Relaxed structures: In0.0625Al0.75Ga0.1875N/In0.0625Al0.9375N on AlN(0001)

Each layer is strained to the substrate's lattice, and an alloy is one quasirandom cell.

A superlattice of the two layers (Al39Ga5In4N48), relaxed in r2SCAN:
96
Lattice="6.204 0 0 -3.102 5.3728 0 0 0 30.4601" pbc="T T T"
N 1.651 0.793 0.59
N 4.549 0.793 0.585
N 3.101 3.621 0.644
N -0.002 3.728 0.614
In -0.004 1.785 1.312
Ga 3.101 1.782 1.299
Al -1.543 4.476 1.29
Al 1.539 4.477 1.285
N -1.516 4.495 3.204
N 1.513 4.498 3.195
N 3.103 1.744 3.258
N -0.004 1.784 3.432
Ga 3.097 3.584 3.848
Al 1.561 0.881 3.895
Al 4.641 0.877 3.904
Al 0.002 3.596 3.879
N 1.561 0.925 5.777
N 4.644 0.886 5.797
N 0.036 3.575 5.764
N 3.066 3.563 5.792
Al 0.001 1.792 6.373
Al 3.103 1.79 6.397
Ga -1.55 4.473 6.404
Al 1.55 4.476 6.399
N 0.001 1.796 8.285
N 3.102 1.802 8.281
N -1.556 4.471 8.336
N 1.557 4.471 8.277
Al 1.561 0.896 8.876
Al 4.645 0.889 8.863
Al 0.007 3.592 8.889
Al 3.096 3.582 8.909
N 1.633 0.813 10.738
N 4.574 0.809 10.729
N 3.101 3.622 10.817
N 0.004 3.707 10.763
Ga 3.105 1.785 11.439
Al -1.54 4.481 11.421
Al 1.543 4.481 11.426
In -0.001 1.789 11.53
N -1.519 4.496 13.336
N 1.523 4.497 13.339
N 3.104 1.758 13.401
N 0.001 1.791 13.651
Al 1.586 0.869 14.049
Al 0.001 3.629 14.035
Ga 3.104 3.592 14.026
Al 4.621 0.869 14.052
N 1.685 0.815 15.912
N 4.521 0.816 15.914
N 0.001 3.742 15.902
N 3.103 3.585 16.019
In 0.001 1.796 16.594
Al 3.103 1.776 16.593
Al -1.537 4.485 16.599
Al 1.539 4.484 16.599
N 3.102 1.785 18.501
N -1.544 4.48 18.504
N 1.545 4.479 18.504
N 0 1.791 18.71
Al 3.102 3.581 19.101
Al 1.568 0.886 19.16
Al 4.636 0.886 19.16
Al 0 3.601 19.163
N 1.562 0.89 21.041
N 4.642 0.89 21.041
N 0 3.595 21.043
N 3.102 3.582 20.994
Al 0 1.791 21.616
Al 3.102 1.799 21.624
Al -1.559 4.474 21.624
Al 1.558 4.474 21.624
N 0 1.792 23.522
N 3.102 1.805 23.499
N -1.563 4.472 23.499
N 1.563 4.472 23.499
Al 1.565 0.888 24.089
Al 4.638 0.888 24.09
Al 0 3.6 24.086
Al 3.102 3.583 24.123
N 1.669 0.829 25.958
N 4.534 0.83 25.958
N 3.101 3.583 26.029
N -0.001 3.722 25.952
Al 3.101 1.787 26.627
Al -1.545 4.482 26.623
Al 1.544 4.482 26.623
In 0 1.796 26.693
N 3.1 1.797 28.539
N -1.554 4.475 28.531
N 1.551 4.474 28.531
N -0.001 1.795 28.805
Al 1.584 0.873 29.196
Al 4.617 0.874 29.193
Al -0.002 3.627 29.207
Al 3.101 3.587 29.168

A superlattice of the two layers (Al41Ga5In2N48), relaxed in r2SCAN:
96
Lattice="6.204 0 0 -3.102 5.3728 0 0 0 30.4601" pbc="T T T"
N -0.003 1.789 0.662
N 3.104 1.753 0.659
N -1.52 4.496 0.667
N 1.518 4.499 0.659
Al 1.547 0.901 1.277
Al 4.656 0.898 1.286
Al 0.003 3.576 1.275
Ga 3.098 3.58 1.293
N 1.549 0.937 3.179
N 4.653 0.897 3.201
N 0.034 3.56 3.174
N 3.067 3.562 3.233
Al -0.001 1.792 3.816
Al 3.101 1.787 3.816
Ga -1.547 4.478 3.821
Al 1.545 4.479 3.813
N -0.001 1.794 5.734
N 3.099 1.798 5.716
N 1.552 4.471 5.708
N -1.557 4.472 5.769
Al 1.561 0.893 6.326
Al 4.639 0.886 6.31
Al 0.004 3.595 6.338
Al 3.093 3.582 6.351
N 1.632 0.809 8.198
N 4.566 0.803 8.184
N 0 3.709 8.223
N 3.098 3.62 8.285
Ga 3.102 1.778 8.914
Al -1.54 4.481 8.9
Al 1.536 4.482 8.902
In -0.008 1.786 8.982
N -1.513 4.499 10.839
N 1.512 4.503 10.833
N 3.105 1.745 10.896
N -0.003 1.788 11.098
Al 1.566 0.881 11.548
Al 0.003 3.604 11.536
Ga 3.099 3.588 11.497
Al 4.638 0.878 11.559
N 1.565 0.925 13.441
N 0.036 3.579 13.433
N 4.643 0.886 13.463
N 3.069 3.565 13.466
Al 0.002 1.792 14.038
Al 3.104 1.786 14.075
Ga -1.546 4.478 14.089
Al 1.548 4.48 14.08
N 0.002 1.793 15.955
N 3.103 1.791 15.974
N -1.548 4.478 16.039
N 1.551 4.477 15.977
Al 1.549 0.906 16.59
Al 4.658 0.898 16.577
Al 0.008 3.574 16.593
Al 3.097 3.578 16.589
N 1.549 0.902 18.489
N 4.657 0.898 18.481
N 0.004 3.577 18.49
N 3.1 3.58 18.477
Al 0 1.791 19.105
Al 3.104 1.796 19.084
Al -1.554 4.475 19.078
Al 1.557 4.476 19.084
N 0 1.791 21.014
N 3.104 1.801 20.975
N -1.558 4.473 20.972
N 1.561 4.474 20.975
Al 1.57 0.885 21.579
Al 4.637 0.886 21.582
Al 0.001 3.603 21.579
Al 3.104 3.583 21.606
N 1.673 0.826 23.457
N 4.534 0.827 23.459
N 3.103 3.583 23.537
N 0.001 3.723 23.457
Al 3.103 1.781 24.141
Al -1.541 4.483 24.141
Al 1.543 4.483 24.141
In 0.002 1.793 24.195
N 3.102 1.787 26.069
N -1.546 4.48 26.069
N 1.547 4.48 26.069
N 0.001 1.792 26.304
Al 1.572 0.884 26.743
Al 4.633 0.884 26.741
Al 0 3.607 26.743
Al 3.103 3.583 26.688
N 1.563 0.888 28.633
N 4.64 0.889 28.629
N -0.001 3.596 28.633
N 3.102 3.582 28.605
Al -0.002 1.79 29.207
Al 3.103 1.79 29.232
Al -1.551 4.478 29.235
Al 1.55 4.479 29.231
